Relaxed structures: R-3m Bi2Se3(0001) on P42/nmc ZrO2(101)

3 cells of Bi2Se3(0001) on 2 of ZrO2(101), with [1-100] along [010]; the film is strained by +1.6% and +0.1% in the plane and −0.7% along its normal. The learned potential PET-MAD placed the film on the substrate, for up to three pairs of terminations. DFT then relaxed up to 6 Å on each side of the interface, with the rest of the substrate held and the rest of the film rigid, and the same atoms of each slab alone.

The interface (18 Bi, 56 O, 27 Se and 28 Zr atoms), relaxed in r2SCAN+rVV10:
129
Lattice="-7.1917 0 0 -3.5958 -6.3232 0 0 0 61.44" pbc="T T F"
O -5.413 -0.567 6.653
O -1.818 -0.567 6.653
O -7.19 -4.065 6.868
O -3.594 -4.065 6.868
Zr -8.994 -5.008 7.482
Zr -5.399 -5.008 7.482
Zr -7.173 -1.747 7.599
Zr -3.577 -1.747 7.599
O -5.387 -2.622 8.171
O -1.791 -2.622 8.171
O -7.2 -6.211 8.43
O -3.604 -6.211 8.43
O -8.995 -4.787 9.566
O -5.399 -4.787 9.566
O -7.187 -2.025 9.834
O -3.591 -2.025 9.834
Zr -5.392 -2.908 10.427
Zr -1.796 -2.908 10.427
Zr -7.19 -6.034 10.481
Zr -3.594 -6.034 10.481
O -5.393 -0.58 11.053
O -1.797 -0.58 11.053
O -7.193 -4.152 11.333
O -3.597 -4.152 11.333
O -5.394 -2.713 12.516
O -1.798 -2.713 12.516
O -7.192 -6.301 12.811
O -3.596 -6.301 12.811
Zr -7.192 -3.995 13.403
Zr -3.596 -3.995 13.403
Zr -5.394 -0.834 13.403
Zr -1.798 -0.834 13.403
O -8.99 -4.852 13.995
O -5.394 -4.852 13.995
O -7.192 -2.117 14.29
O -3.596 -2.117 14.29
O -5.394 -0.668 15.474
O -1.798 -0.668 15.474
O -7.192 -4.256 15.769
O -3.596 -4.256 15.769
Zr -8.99 -5.112 16.361
Zr -5.394 -5.112 16.361
Zr -7.192 -1.951 16.361
Zr -3.596 -1.951 16.361
O -5.394 -2.807 16.953
O -1.798 -2.807 16.953
O -7.192 -0.072 17.248
O -3.596 -0.072 17.248
O -8.99 -4.946 18.432
O -5.394 -4.946 18.432
O -7.192 -2.211 18.727
O -3.596 -2.211 18.727
Zr -7.192 -6.229 19.319
Zr -3.596 -6.229 19.319
Zr -5.394 -3.067 19.319
Zr -1.798 -3.067 19.319
O -5.394 -0.762 19.911
O -1.798 -0.762 19.911
O -7.192 -4.35 20.206
O -3.596 -4.35 20.206
O -5.393 -2.916 21.389
O -1.756 -2.908 21.394
O -7.191 -0.175 21.674
O -3.617 -0.134 21.671
Zr -1.821 -1.015 22.218
Zr -7.208 -4.177 22.302
Zr -3.654 -4.156 22.281
Zr -5.397 -1.031 22.278
O -5.412 -5.073 22.863
O -9.042 -5.012 22.913
O -3.591 -2.267 23.111
O -7.093 -2.301 23.195
O -1.759 -0.903 24.258
O -5.268 -0.803 24.34
O -7.206 -4.519 24.591
O -3.682 -4.365 24.562
Zr -9.137 -5.208 25.11
Zr -5.462 -5.422 25.188
Zr -7.166 -2.078 25.242
Zr -3.601 -2.066 25.205
O -1.793 -3.077 25.79
O -5.416 -2.92 25.879
O -7.158 -0.154 26.016
O -3.273 -0.306 26.182
Se -8.624 -6.267 28.661
Se -4.971 -4.265 28.654
Se -1.344 -2.077 28.695
Bi -3.784 -6.302 30.202
Bi -7.391 -4.205 30.202
Bi -3.788 -2.084 30.184
Se -2.608 -4.163 32.105
Se -6.174 -2.115 32.122
Se -2.643 -0.016 32.119
Bi -8.621 -6.311 34.029
Bi -5.025 -4.203 34.029
Bi -1.429 -2.096 34.029
Se -3.836 -6.313 35.572
Se -7.432 -4.206 35.572
Se -3.836 -2.098 35.572
Se -6.199 -6.306 38.304
Se -2.604 -4.198 38.304
Se -6.199 -2.091 38.304
Bi -8.605 -6.305 39.847
Bi -5.009 -4.197 39.847
Bi -1.413 -2.09 39.847
Se -3.817 -6.309 41.769
Se -7.413 -4.202 41.769
Se -3.817 -2.094 41.769
Bi -6.224 -6.311 43.695
Bi -2.628 -4.203 43.695
Bi -6.224 -2.096 43.695
Se -8.63 -6.313 45.237
Se -5.034 -4.206 45.237
Se -1.439 -2.098 45.237
Se -3.802 -6.306 47.97
Se -7.398 -4.198 47.97
Se -3.802 -2.091 47.97
Bi -6.208 -6.305 49.513
Bi -2.612 -4.197 49.513
Bi -6.208 -2.09 49.513
Se -8.618 -6.308 51.415
Se -5.022 -4.2 51.415
Se -1.426 -2.092 51.415
Bi -3.841 -6.308 53.339
Bi -7.437 -4.2 53.339
Bi -3.841 -2.093 53.339
Se -6.246 -6.31 54.859
Se -2.65 -4.202 54.859
Se -6.246 -2.094 54.859

The strained slab of R-3m Bi2Se3(0001) alone (18 Bi and 27 Se atoms), relaxed in r2SCAN+rVV10:
45
Lattice="-7.1917 0 0 -3.5958 -6.3232 0 0 0 40.32" pbc="T T F"
Se -8.584 -6.319 7.072
Se -4.988 -4.211 7.072
Se -1.393 -2.103 7.072
Bi -3.801 -6.319 8.592
Bi -7.397 -4.211 8.592
Bi -3.801 -2.104 8.592
Se -2.615 -4.216 10.515
Se -6.211 -2.108 10.515
Se -2.615 0 10.515
Bi -5.031 -4.217 12.418
Bi -1.435 -2.109 12.418
Bi -5.031 -0.001 12.418
Se -7.438 -4.219 13.96
Se -3.842 -2.111 13.96
Se -0.246 -0.004 13.96
Se -6.206 -6.319 16.693
Se -2.61 -4.212 16.693
Se -6.205 -2.104 16.693
Bi -8.611 -6.319 18.236
Bi -5.016 -4.211 18.236
Bi -1.42 -2.103 18.236
Se -7.419 -4.215 20.157
Se -3.823 -2.107 20.157
Se -0.228 0 20.157
Bi -2.634 -4.217 22.084
Bi -6.23 -2.109 22.084
Bi -2.634 -0.001 22.084
Se -5.041 -4.219 23.626
Se -1.445 -2.111 23.626
Se -5.041 -0.004 23.626
Se -3.808 -6.319 26.359
Se -7.404 -4.212 26.359
Se -3.808 -2.104 26.359
Bi -6.214 -6.319 27.902
Bi -2.618 -4.211 27.902
Bi -6.214 -2.103 27.902
Se -8.624 -6.321 29.803
Se -5.029 -4.213 29.803
Se -1.433 -2.106 29.803
Bi -3.847 -6.321 31.728
Bi -7.443 -4.214 31.728
Bi -3.847 -2.106 31.728
Se -2.656 -4.215 33.248
Se -6.252 -2.108 33.248
Se -2.656 0 33.248
